Relaxed structures: Pnma SrNbO3(100) on Im-3m W(100)

2 cells of SrNbO3(100) on 9 of W(100), with [011] along [001]; the film is strained by +2.0% and −3.9% in the plane and +0.7% along its normal. The learned potential PET-MAD placed the film on the substrate, for up to three pairs of terminations. DFT then relaxed up to 6 Å on each side of the interface, with the rest of the substrate held and the rest of the film rigid, and the same atoms of each slab alone.

The interface (20 Nb, 60 O, 20 Sr and 72 W atoms), relaxed in r2SCAN+rVV10:
172
Lattice="-9.4765 0 0 -3.1589 -9.4765 0 0 0 40.32" pbc="T T F"
W -11.05 -7.898 6.676
W -7.891 -7.898 6.676
W -4.732 -7.898 6.676
W -11.05 -4.739 6.676
W -7.891 -4.739 6.676
W -4.732 -4.739 6.676
W -7.891 -1.58 6.676
W -4.732 -1.58 6.676
W -1.573 -1.58 6.676
W -9.474 -6.317 8.071
W -6.315 -6.317 8.071
W -3.156 -6.317 8.071
W -9.474 -3.158 8.071
W -6.315 -3.158 8.071
W -3.156 -3.158 8.071
W -9.474 0.001 8.071
W -6.315 0.001 8.071
W -3.156 0.001 8.071
W -11.056 -7.897 9.721
W -7.897 -7.897 9.721
W -4.738 -7.897 9.721
W -7.897 -4.738 9.721
W -4.738 -4.738 9.721
W -1.579 -4.738 9.721
W -7.897 -1.579 9.721
W -4.738 -1.579 9.721
W -1.579 -1.579 9.721
W -9.477 -6.318 11.265
W -6.318 -6.318 11.265
W -3.159 -6.318 11.265
W -9.477 -3.159 11.265
W -6.318 -3.159 11.265
W -3.159 -3.159 11.265
W -6.318 0 11.265
W -3.159 0 11.265
W 0 0 11.265
W -11.05 -7.902 12.871
W -7.888 -7.908 12.855
W -4.734 -7.898 12.86
W -7.892 -4.756 12.862
W -11.055 -4.747 12.855
W -4.731 -4.747 12.866
W -7.888 -1.581 12.85
W -4.734 -1.584 12.861
W -1.573 -1.576 12.86
W -12.627 -9.467 14.43
W -9.468 -6.354 14.43
W -6.3 -6.338 14.426
W -3.157 -6.324 14.446
W -9.47 -3.172 14.403
W -6.313 -3.166 14.401
W -3.142 -3.184 14.404
W -6.298 -0.018 14.426
W -3.153 -0.008 14.425
W -7.868 -7.933 16.028
W -4.73 -7.903 16.048
W -11.025 -4.768 16.026
W -7.91 -4.782 16.015
W -7.895 -1.591 16.004
W -4.731 -1.616 16.034
W -1.536 -1.587 16.014
W -11.033 -7.909 16.076
W -4.713 -4.751 16.054
W -6.471 -3.179 17.406
W -2.951 -3.197 17.419
W -6.287 -0.099 17.539
W -9.425 -6.349 17.575
W -6.355 -6.327 17.562
W -3.153 -6.296 17.625
W -9.446 -3.182 17.582
W -3.085 -0.055 17.572
W -9.46 -0.048 17.578
Nb -7.888 -8.097 19.218
Nb -4.683 -7.885 19.243
Nb -10.985 -4.665 19.284
Nb -7.937 -1.611 19.256
O -6.355 -6.764 19.513
O -9.415 -3.164 19.58
O -6.225 -0.27 19.608
O -3.01 -6.035 19.658
Sr -4.659 -2.408 19.886
Sr -10.97 -7.912 20.112
O -3.928 -8.189 21.199
O -8.415 -7.711 21.245
O -2.409 -3.249 21.216
O -8.462 -0.852 21.272
O -10.299 -5.584 21.383
O -6.699 -3.011 21.397
O -5.34 -5.619 21.551
O -4.034 -0.915 21.658
Sr -9.337 -3.211 22.044
Sr -6.173 -7.972 22.445
Sr -3.095 -5.608 22.409
Nb -12.504 -9.241 22.596
Nb -9.319 -6.689 22.603
Nb -6.167 -4.385 22.571
Nb -2.988 -2.136 22.627
O -10.842 -8.053 22.657
Sr -6.228 -0.793 22.65
O -7.934 -5.277 22.82
O -1.498 -0.858 22.803
O -4.434 -3.472 23.001
O -8.349 -7.959 23.997
O -1.95 -3.256 24.023
O -8.593 -0.986 24.039
O -3.665 -7.991 24.117
O -5.575 -5.818 24.139
O -10.176 -5.863 24.263
O -6.749 -3.203 24.258
O -3.801 -1.104 24.327
Sr -7.755 -5.644 25.428
Sr -1.438 -0.905 25.428
Nb -7.74 -9.18 25.496
O -6.012 -8.199 25.516
Nb -4.581 -6.811 25.495
O -3.153 -5.425 25.473
Nb -10.899 -4.441 25.496
O -9.171 -3.461 25.516
Nb -7.74 -2.072 25.495
O -6.312 -0.687 25.473
Sr -10.884 -7.97 25.56
Sr -4.566 -3.232 25.56
O -8.442 -7.804 26.818
O -5.566 -5.649 26.835
O -2.124 -3.066 26.818
O -8.724 -0.91 26.835
O -3.703 -7.807 27.028
O -10.303 -5.646 27.015
O -6.862 -3.068 27.028
O -3.986 -0.908 27.015
O -10.736 -8.229 28.173
O -4.418 -3.491 28.173
Sr -6.152 -7.945 28.285
Nb -9.341 -6.83 28.343
Sr -9.311 -3.207 28.285
Nb -3.024 -2.092 28.343
Nb -12.462 -9.163 28.354
Sr -3.019 -5.643 28.43
O -7.895 -5.427 28.443
Nb -6.144 -4.425 28.354
Sr -6.178 -0.904 28.43
O -1.578 -0.689 28.443
O -8.357 -8.087 29.598
O -5.401 -5.826 29.624
O -2.04 -3.349 29.598
O -8.56 -1.088 29.624
O -3.443 -7.896 29.848
O -6.602 -3.158 29.848
O -10.301 -5.966 29.888
O -3.983 -1.228 29.888
O -5.987 -8.242 30.884
O -9.146 -3.504 30.884
Nb -7.744 -9.196 31.21
Nb -4.556 -6.82 31.239
Sr -7.764 -5.635 31.156
O -3.191 -5.378 31.222
Nb -10.903 -4.458 31.21
Nb -7.715 -2.082 31.239
Sr -1.446 -0.897 31.156
O -6.35 -0.64 31.222
Sr -10.865 -7.877 31.743
Sr -4.548 -3.139 31.743
O -8.294 -7.828 32.408
O -1.976 -3.09 32.408
O -5.727 -5.981 32.468
O -8.886 -1.243 32.468
O -3.852 -7.983 32.574
O -9.983 -5.436 32.571
O -7.011 -3.244 32.574
O -3.665 -0.698 32.571
Sr -6.133 -8.058 33.636
Sr -9.292 -3.319 33.636

The strained slab of Pnma SrNbO3(100) alone (20 Nb, 60 O and 20 Sr atoms), relaxed in r2SCAN+rVV10:
100
Lattice="-9.4765 0 0 -3.1589 -9.4765 0 0 0 26.88" pbc="T T F"
Sr -11.299 -7.516 6.571
Sr -4.982 -2.778 6.571
O -3.216 -5.315 6.776
O -6.375 -0.577 6.776
O -6.283 -7.814 6.998
O -9.442 -3.076 6.998
Nb -7.958 -8.788 7.054
O -9.02 -7.244 7.058
Nb -4.932 -6.413 7.08
O -6.015 -4.882 7.057
Nb -1.64 -4.05 7.054
O -2.702 -2.506 7.058
Nb -8.091 -1.674 7.08
O -9.173 -0.144 7.057
O -3.821 -7.604 8.216
O -10.382 -5.474 8.202
O -6.98 -2.865 8.216
O -4.064 -0.735 8.202
Nb -12.386 -9.366 9.111
O -10.729 -8.237 9.112
Nb -9.197 -6.972 9.116
Nb -6.069 -4.628 9.111
O -4.411 -3.499 9.112
Nb -2.879 -2.234 9.116
O -7.712 -5.707 9.284
O -1.394 -0.969 9.284
Sr -5.968 -8.258 9.499
Sr -9.126 -3.52 9.499
Sr -2.93 -5.734 9.576
Sr -6.089 -0.995 9.576
O -8.304 -8.163 10.628
O -5.327 -5.935 10.616
O -1.986 -3.425 10.628
O -8.486 -1.197 10.616
O -3.483 -8.24 10.86
O -10.002 -6.013 10.862
O -6.642 -3.502 10.86
O -3.684 -1.274 10.862
Nb -7.627 -9.35 12.138
Nb -4.468 -6.981 12.137
Sr -7.642 -5.814 12.07
O -3.04 -5.595 12.115
Nb -10.786 -4.612 12.138
Nb -7.627 -2.242 12.137
Sr -1.324 -1.076 12.07
O -6.199 -0.857 12.115
O -5.899 -8.369 12.158
Sr -10.77 -8.14 12.203
O -9.057 -3.631 12.158
Sr -4.453 -3.402 12.203
O -8.329 -7.975 13.46
O -5.452 -5.819 13.477
O -2.011 -3.236 13.46
O -8.611 -1.081 13.477
O -3.59 -7.977 13.67
O -10.19 -5.816 13.658
O -6.749 -3.238 13.67
O -3.872 -1.078 13.658
O -10.622 -8.399 14.815
O -4.305 -3.661 14.815
Sr -6.039 -8.116 14.927
Sr -9.198 -3.377 14.927
Nb -12.349 -9.333 14.996
Nb -9.228 -7 14.985
Nb -6.031 -4.595 14.996
Nb -2.91 -2.262 14.985
Sr -2.906 -5.813 15.072
O -7.782 -5.597 15.085
Sr -6.065 -1.074 15.072
O -1.464 -0.859 15.085
O -8.244 -8.258 16.24
O -1.926 -3.519 16.24
O -5.288 -5.996 16.266
O -8.447 -1.258 16.266
O -3.33 -8.066 16.49
O -10.188 -6.136 16.531
O -6.489 -3.328 16.49
O -3.87 -1.398 16.531
O -5.873 -8.412 17.526
O -9.032 -3.674 17.526
Sr -7.65 -5.805 17.799
Sr -1.333 -1.067 17.799
Nb -7.631 -9.366 17.852
Nb -4.443 -6.99 17.881
O -3.078 -5.548 17.864
Nb -10.79 -4.628 17.852
Nb -7.602 -2.252 17.881
O -6.237 -0.81 17.864
Sr -10.752 -8.047 18.386
Sr -4.434 -3.309 18.386
O -8.181 -7.998 19.051
O -5.614 -6.151 19.11
O -1.863 -3.26 19.051
O -8.773 -1.413 19.11
O -3.739 -8.153 19.216
O -9.869 -5.606 19.213
O -6.898 -3.414 19.216
O -3.551 -0.868 19.213
Sr -6.02 -8.228 20.278
Sr -9.179 -3.49 20.278

The interface (20 Nb, 60 O, 20 Sr and 72 W atoms), relaxed in r2SCAN+rVV10:
172
Lattice="-9.4765 0 0 -3.1589 -9.4765 0 0 0 40.32" pbc="T T F"
W -11.05 -7.898 7.153
W -7.891 -7.898 7.153
W -4.732 -7.898 7.153
W -11.05 -4.739 7.153
W -7.891 -4.739 7.153
W -4.732 -4.739 7.153
W -7.891 -1.58 7.153
W -4.732 -1.58 7.153
W -1.573 -1.58 7.153
W -9.474 -6.317 8.548
W -6.315 -6.317 8.548
W -3.156 -6.317 8.548
W -9.474 -3.158 8.548
W -6.315 -3.158 8.548
W -3.156 -3.158 8.548
W -9.474 0.001 8.548
W -6.315 0.001 8.548
W -3.156 0.001 8.548
W -11.056 -7.897 10.198
W -7.897 -7.897 10.198
W -4.738 -7.897 10.198
W -7.897 -4.738 10.198
W -4.738 -4.738 10.198
W -1.579 -4.738 10.198
W -7.897 -1.579 10.198
W -4.738 -1.579 10.198
W -1.579 -1.579 10.198
W -9.477 -6.318 11.742
W -6.318 -6.318 11.742
W -3.159 -6.318 11.742
W -9.477 -3.159 11.742
W -6.318 -3.159 11.742
W -3.159 -3.159 11.742
W -6.318 0 11.742
W -3.159 0 11.742
W 0 0 11.742
W -11.057 -7.894 13.341
W -7.894 -7.887 13.341
W -4.74 -7.902 13.345
W -7.897 -4.736 13.334
W -4.737 -4.745 13.348
W -1.585 -4.739 13.331
W -7.897 -1.577 13.326
W -4.74 -1.576 13.333
W -1.583 -1.584 13.343
W -9.46 -9.461 14.858
W -6.32 -9.47 14.899
W -9.485 -6.301 14.913
W -6.305 -6.32 14.879
W -3.164 -6.336 14.911
W -9.474 -3.168 14.888
W -6.311 -3.159 14.886
W -3.175 -3.159 14.889
W -9.474 -0.006 14.902
W -7.851 -1.576 16.44
W -11.064 -7.912 16.526
W -7.902 -7.874 16.526
W -4.735 -7.917 16.545
W -7.864 -4.728 16.494
W -1.617 -4.729 16.475
W -4.751 -1.562 16.501
W -1.606 -1.595 16.512
W -4.735 -4.735 16.563
W -9.461 -9.419 17.919
W -6.28 -6.354 17.931
W -9.351 -3.15 18.014
W -3.218 -3.147 18.046
W -3.076 -6.52 18.103
W -9.623 -6.02 18.07
W -6.336 -3.039 18.055
W -9.536 -0.203 18.067
W -3.142 -0.045 18.06
O -9.146 -1.666 19.523
O -9.229 -9.368 19.85
O -6.034 -6.495 19.838
O -2.769 -3.825 19.811
Nb -4.766 -1.397 19.835
Nb -4.773 -8.092 19.903
O -6.472 -9.321 20.194
O -3.18 -6.632 20.204
O -6.366 -2.693 20.153
Nb -11.014 -5.379 20.337
Nb -8.259 -3.288 20.467
Sr -8.091 -7.279 20.708
Sr -4.876 -4.652 20.814
Sr -1.745 -1.831 20.79
Sr -11.272 -8.92 20.868
O -9.984 -3.915 21.21
O -4.17 -9.113 21.783
O -4.133 -2.079 21.813
O -10.341 -6.666 21.883
O -7.456 -4.618 21.885
O -8.586 -1.779 22.178
O -8.867 -9.072 22.412
O -5.572 -6.645 22.413
O -2.829 -4.577 22.418
Sr -6.508 -9.004 23.248
Nb -3.456 -3.101 23.425
O -1.738 -2.039 23.418
Nb -0.231 -0.693 23.445
O -11.461 -8.762 23.516
Nb -9.744 -7.788 23.509
Nb -6.608 -5.438 23.455
Sr -9.788 -4.298 23.51
Sr -6.478 -1.773 23.459
O -8.06 -6.758 23.63
Sr -3.441 -6.657 23.575
O -5.248 -3.985 23.554
O -4.417 -8.997 24.79
O -10.483 -6.411 24.846
O -4.134 -1.649 24.788
O -7.617 -4.268 24.858
O -9.185 -8.97 25.024
O -5.744 -6.393 25.037
O -2.868 -4.232 25.024
O -8.903 -1.654 25.037
O -3.314 -6.786 26.336
Sr -8.185 -6.556 26.296
O -6.473 -2.047 26.336
Sr -1.867 -1.818 26.296
Sr -11.376 -8.967 26.427
O -6.773 -8.749 26.385
Nb -5.043 -7.766 26.36
Nb -1.884 -5.396 26.361
Sr -5.058 -4.228 26.427
O -9.932 -4.011 26.385
Nb -8.202 -3.028 26.36
Nb -5.043 -0.658 26.361
O -4.341 -9.14 27.683
O -10.379 -6.562 27.699
O -7.5 -4.402 27.683
O -4.062 -1.824 27.699
O -9.08 -9.142 27.897
O -5.641 -6.559 27.877
O -2.763 -4.404 27.897
O -8.799 -1.821 27.877
Sr -6.683 -8.969 29.086
Sr -9.841 -4.231 29.086
O -11.507 -8.751 29.206
Nb -9.784 -7.757 29.232
O -8.051 -6.77 29.234
Nb -6.609 -5.399 29.224
O -5.189 -4.012 29.206
Nb -3.466 -3.019 29.232
O -1.733 -2.031 29.234
Nb -0.292 -0.66 29.224
Sr -3.459 -6.527 29.342
Sr -6.618 -1.789 29.342
O -4.567 -8.88 30.405
O -10.544 -6.314 30.438
O -7.726 -4.141 30.405
O -4.227 -1.576 30.438
O -9.131 -8.895 30.775
O -5.774 -6.328 30.827
O -2.813 -4.156 30.775
O -8.932 -1.59 30.827
O -3.351 -6.724 32.008
Sr -8.107 -6.613 31.98
O -6.51 -1.986 32.008
Sr -1.789 -1.875 31.98
Nb -4.886 -7.943 32.065
Nb -11.185 -5.477 32.145
Nb -8.045 -3.205 32.065
Nb -4.867 -0.739 32.145
O -6.763 -8.658 32.243
O -9.921 -3.92 32.243
Sr -11.176 -8.958 32.297
Sr -4.858 -4.22 32.297
O -4.058 -9.238 33.08
O -7.217 -4.5 33.08
O -10.288 -6.705 33.173
O -3.97 -1.967 33.173

The strained slab of Pnma SrNbO3(100) alone (20 Nb, 60 O and 20 Sr atoms), relaxed in r2SCAN+rVV10:
100
Lattice="-9.4765 0 0 -3.1589 -9.4765 0 0 0 26.88" pbc="T T F"
O -6.081 -6.406 6.632
O -9.298 -8.893 6.737
O -2.808 -3.931 6.654
O -9.067 -1.539 6.81
O -6.277 -2.405 6.929
Sr -8.333 -6.696 7.605
Sr -1.927 -1.77 7.62
Sr -11.568 -8.696 7.66
Nb -5.26 -7.659 7.696
O -3.413 -6.571 7.691
Nb -1.941 -5.169 7.703
Sr -5.026 -4.37 7.653
Nb -5.418 -0.793 7.713
O -6.655 -8.997 7.764
O -9.728 -4.146 7.824
Nb -8.048 -2.715 7.76
O -7.284 -4.349 8.921
O -4.232 -2.006 8.935
O -4.26 -9.14 9.007
O -10.44 -6.647 9.031
O -8.879 -9.148 9.412
O -5.568 -6.655 9.389
O -2.621 -4.433 9.407
O -8.789 -2.021 9.475
Sr -9.734 -4.194 10.44
Sr -6.608 -8.972 10.454
O -11.457 -8.784 10.508
Nb -9.765 -7.751 10.546
O -1.814 -1.939 10.55
O -8.075 -6.686 10.557
Sr -3.399 -6.555 10.63
Nb -6.594 -5.361 10.558
O -5.144 -4.039 10.612
Nb -3.473 -3.014 10.573
Nb -0.293 -0.635 10.553
Sr -6.598 -1.759 10.718
O -4.409 -8.919 11.911
O -10.487 -6.381 11.905
O -7.588 -4.185 11.895
O -4.175 -1.62 11.895
O -9.189 -8.926 12.099
O -5.747 -6.348 12.113
O -2.871 -4.188 12.099
O -8.906 -1.61 12.113
Nb -5.046 -7.721 13.436
O -3.317 -6.741 13.411
Sr -8.188 -6.511 13.371
Nb -1.887 -5.351 13.437
Nb -8.205 -2.983 13.436
O -6.476 -2.003 13.411
Sr -1.871 -1.773 13.371
Nb -5.046 -0.613 13.437
Sr -11.379 -8.922 13.503
O -6.776 -8.704 13.46
Sr -5.061 -4.184 13.503
O -9.935 -3.966 13.46
O -4.345 -9.095 14.758
O -10.383 -6.518 14.774
O -7.504 -4.357 14.758
O -4.065 -1.78 14.774
O -9.084 -9.097 14.973
O -5.644 -6.515 14.953
O -2.766 -4.359 14.973
O -8.803 -1.776 14.953
Sr -6.686 -8.924 16.161
Sr -9.845 -4.186 16.161
O -11.51 -8.706 16.282
Nb -9.787 -7.712 16.308
O -8.054 -6.725 16.309
Nb -6.612 -5.354 16.299
O -5.192 -3.968 16.282
Nb -3.469 -2.974 16.308
O -1.737 -1.987 16.309
Nb -0.295 -0.616 16.299
Sr -3.462 -6.483 16.417
Sr -6.621 -1.744 16.417
O -4.57 -8.835 17.48
O -10.548 -6.269 17.513
O -7.729 -4.096 17.48
O -4.23 -1.531 17.513
O -9.134 -8.85 17.85
O -2.817 -4.112 17.85
O -5.777 -6.284 17.903
O -8.936 -1.545 17.903
Nb -4.889 -7.898 19.14
O -3.355 -6.68 19.083
Sr -8.11 -6.568 19.056
Nb -8.048 -3.16 19.14
O -6.513 -1.942 19.083
Sr -1.792 -1.83 19.056
Nb -11.188 -5.432 19.22
Nb -4.87 -0.694 19.22
O -6.766 -8.614 19.318
O -9.925 -3.875 19.318
Sr -11.179 -8.913 19.372
Sr -4.861 -4.175 19.372
O -4.062 -9.193 20.155
O -10.291 -6.66 20.248
O -7.22 -4.455 20.155
O -3.973 -1.922 20.248
